Relaxed structures: Pnma BiF3(010) on F-43m GaN(100)

2 cells of BiF3(010) on 6 of GaN(100), with [001] along [001]; the film is strained by +2.9% and −0.5% in the plane and −0.6% along its normal. The learned potential PET-MAD placed the film on the substrate, for up to three pairs of terminations. DFT then relaxed up to 6 Å on each side of the interface, with the rest of the substrate held and the rest of the film rigid, and the same atoms of each slab alone.

The strained slab of Pnma BiF3(010) alone (24 Bi and 72 F atoms), relaxed in r2SCAN+rVV10:
96
Lattice="3.1795 3.1795 0 -9.5386 9.5386 0 0 0 33.6" pbc="T T F"
F -1.187 2.773 6.623
F -2.756 5.965 6.62
F -5.955 7.543 6.623
F -7.526 10.735 6.628
Bi 0.093 1.373 7.902
Bi -1.365 4.683 7.901
Bi -4.671 6.143 7.901
Bi -6.13 9.454 7.903
F 0.952 3.416 7.958
F -3.411 3.828 7.974
F -3.813 8.187 7.956
F -8.175 8.597 7.972
F -1.249 2.763 9.238
F -2.75 6.027 9.24
F -6.014 7.531 9.235
F -7.519 10.802 9.233
F -5.142 5.311 10.149
F -0.366 0.546 10.152
F -0.525 5.145 10.156
F -5.292 9.92 10.156
Bi -1.617 2.014 11.472
F 0.607 2.883 11.468
F -2.86 4.177 11.466
Bi -2.008 6.393 11.476
Bi -6.388 6.786 11.47
F -4.167 7.658 11.466
F -7.632 8.947 11.473
Bi -6.777 11.162 11.474
F -0.367 0.498 12.777
F -0.484 5.156 12.784
F -5.136 5.267 12.777
F -5.253 9.925 12.784
F -1.251 2.746 13.716
F -2.733 6.021 13.71
F -6.021 7.515 13.716
F -7.502 10.79 13.71
Bi 0.013 1.185 15.026
F 0.951 3.532 15.031
F -3.533 3.85 15.045
Bi -1.159 4.769 15.026
Bi -4.757 5.954 15.026
F -3.818 8.301 15.031
F -8.302 8.62 15.045
Bi -5.929 9.539 15.026
F -1.263 2.743 16.337
F -2.721 6.043 16.329
F -6.032 7.512 16.337
F -7.49 10.812 16.329
F -0.367 0.501 17.277
F -0.48 5.148 17.27
F -5.136 5.27 17.277
F -5.249 9.917 17.27
Bi -1.635 2.062 18.576
F 0.62 2.877 18.578
F -2.857 4.159 18.568
Bi -2.043 6.414 18.575
Bi -6.404 6.831 18.576
F -4.149 7.646 18.578
F -7.627 8.928 18.568
Bi -6.812 11.183 18.575
F -0.367 0.498 19.881
F -0.484 5.156 19.888
F -5.136 5.267 19.881
F -5.253 9.925 19.888
F -1.251 2.746 20.82
F -2.733 6.021 20.814
F -6.021 7.515 20.82
F -7.502 10.79 20.814
Bi -0.015 1.214 22.139
F 0.947 3.549 22.138
F -3.535 3.84 22.141
Bi -1.21 4.788 22.141
Bi -4.784 5.983 22.139
F -3.822 8.319 22.138
F -8.305 8.609 22.141
Bi -5.979 9.557 22.141
F -2.702 6.033 23.448
F -7.471 10.802 23.448
F -1.25 2.715 23.45
F -6.019 7.484 23.45
F -0.398 0.484 24.382
F -0.467 5.177 24.381
F -5.167 5.253 24.382
F -5.236 9.946 24.381
Bi -1.713 1.87 25.733
F 0.587 2.999 25.684
F -2.99 4.195 25.684
Bi -1.861 6.489 25.731
Bi -6.483 6.639 25.733
F -4.182 7.768 25.684
F -7.76 8.964 25.684
Bi -6.63 11.259 25.731
F -0.447 0.477 27.013
F -5.216 5.246 27.013
F -0.47 5.226 27.013
F -5.239 9.995 27.013
